Relaxed structures: F-43m SiC(110) on P-3m1 Ge2Sb2Te5(0001)

5 cells of SiC(110) on 4 of Ge2Sb2Te5(0001), with [001] along [11-20]; the film is strained by −2.5% and −4.4% in the plane and +1.0% along its normal. The learned potential PET-MAD placed the film on the substrate, for up to three pairs of terminations. DFT then relaxed up to 6 Å on each side of the interface, with the rest of the substrate held and the rest of the film rigid, and the same atoms of each slab alone.

The interface (60 C, 16 Ge, 16 Sb, 60 Si and 40 Te atoms), relaxed in r2SCAN+rVV10:
192
Lattice="4.2433 0 0 0 14.6991 0 0 0 64.8" pbc="T T F"
Te 2.125 1.227 6.865
Te 0.003 4.902 6.865
Te 2.125 8.577 6.865
Te 0.003 12.251 6.865
Sb 0.006 0.004 8.571
Sb 2.127 3.679 8.571
Sb 0.006 7.353 8.571
Sb 2.127 11.028 8.571
Te 0.002 2.452 10.587
Te 2.124 6.127 10.587
Te 0.002 9.802 10.587
Te 2.124 13.476 10.587
Ge 2.122 1.225 12.247
Ge 0 4.9 12.247
Ge 2.122 8.575 12.247
Ge 0 12.249 12.247
Te 0 0 13.966
Te 2.122 3.675 13.966
Te 0 7.349 13.966
Te 2.122 11.024 13.966
Ge 0 2.45 15.684
Ge 2.122 6.125 15.684
Ge 0 9.799 15.684
Ge 2.122 13.474 15.684
Te 2.122 1.225 17.343
Te 0 4.9 17.343
Te 2.122 8.575 17.343
Te 0 12.249 17.343
Sb 0 0 19.373
Sb 2.122 3.675 19.373
Sb 0 7.349 19.373
Sb 2.122 11.024 19.373
Te 0 2.45 21.076
Te 2.122 6.125 21.076
Te 0 9.799 21.076
Te 2.122 13.474 21.076
Te 2.122 1.225 24.186
Te 0 4.9 24.186
Te 2.122 8.575 24.186
Te 0 12.249 24.186
Sb 0 0 25.889
Sb 2.122 3.675 25.889
Sb 0 7.349 25.889
Sb 2.122 11.024 25.889
Te 0 2.45 27.918
Te 2.122 6.125 27.918
Te 0 9.799 27.918
Te 2.122 13.474 27.918
Ge 2.122 1.225 29.577
Ge 0 4.9 29.577
Ge 2.122 8.575 29.577
Ge 0 12.249 29.577
Te 0 0 31.296
Te 2.122 3.675 31.296
Te 0 7.349 31.296
Te 2.122 11.024 31.296
Ge 0 2.45 33.014
Ge 2.122 6.125 33.014
Ge 0 9.799 33.014
Ge 2.122 13.474 33.014
Te 2.21 8.589 34.55
Te 0.11 12.194 34.589
Te 4.031 4.87 34.716
Te 2.181 1.234 34.775
Sb 0.442 7.011 36.516
Sb 3.893 14.431 36.48
Sb 2.664 11.619 36.937
Sb 2.54 5.074 37.29
Te 0.38 1.928 38.743
Te 0.422 10.544 38.75
Te 1.455 14.042 39.681
Te 1.002 6.305 39.752
Si 3.53 2.002 41.067
C 2.531 3.468 41.128
C 2.531 9.302 41.11
Si 3.524 10.785 41.108
C 2.581 0.421 41.218
C 2.594 12.347 41.172
Si 3.543 4.902 41.303
C 2.457 6.373 41.31
Si 3.523 7.852 41.293
Si 3.716 13.718 41.395
C 0.415 1.949 42.645
C 0.433 10.807 42.646
Si 1.516 3.438 42.655
Si 1.516 9.317 42.652
Si 1.561 12.25 42.733
Si 1.532 0.512 42.777
C 0.403 4.905 42.787
C 0.4 7.849 42.768
Si 1.457 6.376 42.855
C 0.498 13.726 42.863
C 2.571 0.506 44.312
Si 3.646 1.981 44.26
C 2.519 3.425 44.278
Si 3.611 4.887 44.325
C 2.544 6.378 44.343
Si 3.612 7.865 44.32
C 2.525 9.329 44.27
Si 3.652 10.777 44.258
C 2.568 12.246 44.305
Si 3.645 13.722 44.35
C 0.423 1.968 45.838
Si 1.516 3.43 45.846
Si 1.519 9.323 45.842
C 0.424 10.784 45.838
Si 1.52 0.506 45.857
C 0.421 4.9 45.862
Si 1.502 6.376 45.874
C 0.423 7.853 45.857
Si 1.522 12.246 45.852
C 0.441 13.726 45.877
C 2.547 0.497 47.409
Si 3.637 1.967 47.409
C 2.547 3.437 47.409
Si 3.637 4.907 47.409
C 2.547 6.376 47.409
Si 3.637 7.846 47.409
C 2.547 9.316 47.409
Si 3.637 10.786 47.409
C 2.547 12.256 47.409
Si 3.637 13.726 47.409
Si 1.516 0.497 48.962
C 0.425 1.967 48.962
Si 1.516 3.437 48.962
C 0.425 4.907 48.962
Si 1.516 6.377 48.962
C 0.425 7.846 48.962
Si 1.516 9.316 48.962
C 0.425 10.786 48.962
Si 1.516 12.256 48.962
C 0.425 13.726 48.962
C 2.547 0.497 50.515
Si 3.637 1.967 50.515
C 2.547 3.437 50.515
Si 3.637 4.907 50.515
C 2.547 6.376 50.515
Si 3.637 7.846 50.515
C 2.547 9.316 50.515
Si 3.637 10.786 50.515
C 2.547 12.256 50.515
Si 3.637 13.726 50.515
Si 1.516 0.497 52.068
C 0.425 1.967 52.068
Si 1.516 3.437 52.068
C 0.425 4.907 52.068
Si 1.516 6.377 52.068
C 0.425 7.846 52.068
Si 1.516 9.316 52.068
C 0.425 10.786 52.068
Si 1.516 12.256 52.068
C 0.425 13.726 52.068
C 2.549 0.496 53.614
Si 3.639 1.966 53.622
C 2.549 3.436 53.614
Si 3.639 4.906 53.622
C 2.549 6.375 53.614
Si 3.639 7.846 53.622
C 2.549 9.315 53.614
Si 3.639 10.785 53.622
C 2.549 12.255 53.614
Si 3.639 13.725 53.622
Si 1.512 0.497 55.15
Si 1.512 3.437 55.15
Si 1.512 6.377 55.15
Si 1.512 9.316 55.15
Si 1.512 12.256 55.15
C 0.42 1.967 55.179
C 0.42 4.907 55.179
C 0.42 7.847 55.179
C 0.42 10.786 55.179
C 0.42 13.726 55.179
C 2.565 0.496 56.719
C 2.565 3.436 56.719
C 2.565 6.376 56.719
C 2.565 9.316 56.719
C 2.565 12.256 56.719
Si 3.64 1.966 56.772
Si 3.64 4.906 56.772
Si 3.64 7.846 56.772
Si 3.64 10.786 56.772
Si 3.64 13.725 56.772
Si 1.298 0.498 58.042
Si 1.298 3.437 58.042
Si 1.298 6.377 58.042
Si 1.298 9.317 58.042
Si 1.298 12.257 58.042
C 0.422 1.966 58.31
C 0.422 4.906 58.31
C 0.422 7.846 58.31
C 0.422 10.786 58.31
C 0.422 13.725 58.31

The strained slab of F-43m SiC(110) alone (60 C and 60 Si atoms), relaxed in r2SCAN+rVV10:
120
Lattice="4.2433 0 0 0 14.6991 0 0 0 30.24" pbc="T T F"
C 2.648 0.49 6.523
C 2.648 3.43 6.523
C 2.648 6.37 6.523
C 2.648 9.31 6.523
C 2.648 12.249 6.523
Si 3.55 1.96 6.792
Si 3.55 4.9 6.792
Si 3.55 7.84 6.792
Si 3.55 10.78 6.792
Si 3.55 13.719 6.792
Si 1.637 0.49 8.07
C 0.562 1.96 8.12
Si 1.637 3.43 8.07
C 0.562 4.9 8.12
Si 1.638 6.37 8.07
C 0.562 7.84 8.12
Si 1.637 9.31 8.07
C 0.562 10.78 8.121
Si 1.637 12.249 8.07
C 0.562 13.719 8.12
C 2.658 0.489 9.671
Si 3.749 1.959 9.695
C 2.659 3.429 9.671
Si 3.75 4.899 9.695
C 2.659 6.369 9.671
Si 3.75 7.838 9.695
C 2.658 9.308 9.671
Si 3.748 10.778 9.695
C 2.658 12.249 9.671
Si 3.749 13.719 9.695
Si 1.637 0.489 11.23
C 0.547 1.959 11.237
Si 1.637 3.429 11.23
C 0.547 4.898 11.238
Si 1.637 6.369 11.23
C 0.547 7.839 11.237
Si 1.637 9.31 11.23
C 0.546 10.78 11.237
Si 1.637 12.249 11.23
C 0.547 13.718 11.237
C 2.665 0.49 12.79
Si 3.755 1.96 12.79
C 2.665 3.43 12.79
Si 3.755 4.9 12.79
C 2.665 6.37 12.79
Si 3.755 7.84 12.79
C 2.665 9.309 12.79
Si 3.755 10.779 12.79
C 2.665 12.249 12.79
Si 3.755 13.719 12.79
Si 1.633 0.49 14.343
C 0.543 1.96 14.343
Si 1.633 3.43 14.343
C 0.543 4.9 14.343
Si 1.633 6.37 14.343
C 0.543 7.839 14.343
Si 1.633 9.309 14.343
C 0.543 10.779 14.343
Si 1.633 12.249 14.343
C 0.543 13.719 14.343
C 2.665 0.49 15.896
Si 3.755 1.96 15.896
C 2.665 3.43 15.896
Si 3.755 4.9 15.896
C 2.665 6.37 15.896
Si 3.755 7.84 15.896
C 2.665 9.309 15.896
Si 3.755 10.779 15.896
C 2.665 12.249 15.896
Si 3.755 13.719 15.896
Si 1.633 0.49 17.449
C 0.543 1.96 17.449
Si 1.633 3.43 17.449
C 0.543 4.9 17.449
Si 1.633 6.37 17.449
C 0.543 7.839 17.449
Si 1.633 9.309 17.449
C 0.543 10.779 17.449
Si 1.633 12.249 17.449
C 0.543 13.719 17.449
C 2.666 0.489 18.995
Si 3.757 1.959 19.003
C 2.666 3.429 18.995
Si 3.757 4.899 19.003
C 2.666 6.369 18.995
Si 3.757 7.839 19.003
C 2.666 9.308 18.995
Si 3.757 10.778 19.003
C 2.666 12.248 18.995
Si 3.757 13.718 19.003
Si 1.629 0.49 20.531
Si 1.629 3.43 20.531
Si 1.629 6.37 20.531
Si 1.629 9.309 20.531
Si 1.629 12.249 20.531
C 0.538 1.96 20.56
C 0.538 4.9 20.56
C 0.538 7.84 20.56
C 0.538 10.78 20.56
C 0.538 13.719 20.56
C 2.682 0.489 22.101
C 2.682 3.429 22.101
C 2.682 6.369 22.101
C 2.682 9.309 22.101
C 2.682 12.249 22.101
Si 3.757 1.959 22.153
Si 3.757 4.899 22.153
Si 3.757 7.839 22.153
Si 3.757 10.779 22.153
Si 3.757 13.718 22.153
Si 1.416 0.491 23.423
Si 1.416 3.43 23.423
Si 1.416 6.37 23.423
Si 1.416 9.31 23.423
Si 1.416 12.25 23.423
C 0.539 1.959 23.692
C 0.539 4.899 23.692
C 0.539 7.839 23.692
C 0.539 10.779 23.692
C 0.539 13.719 23.692
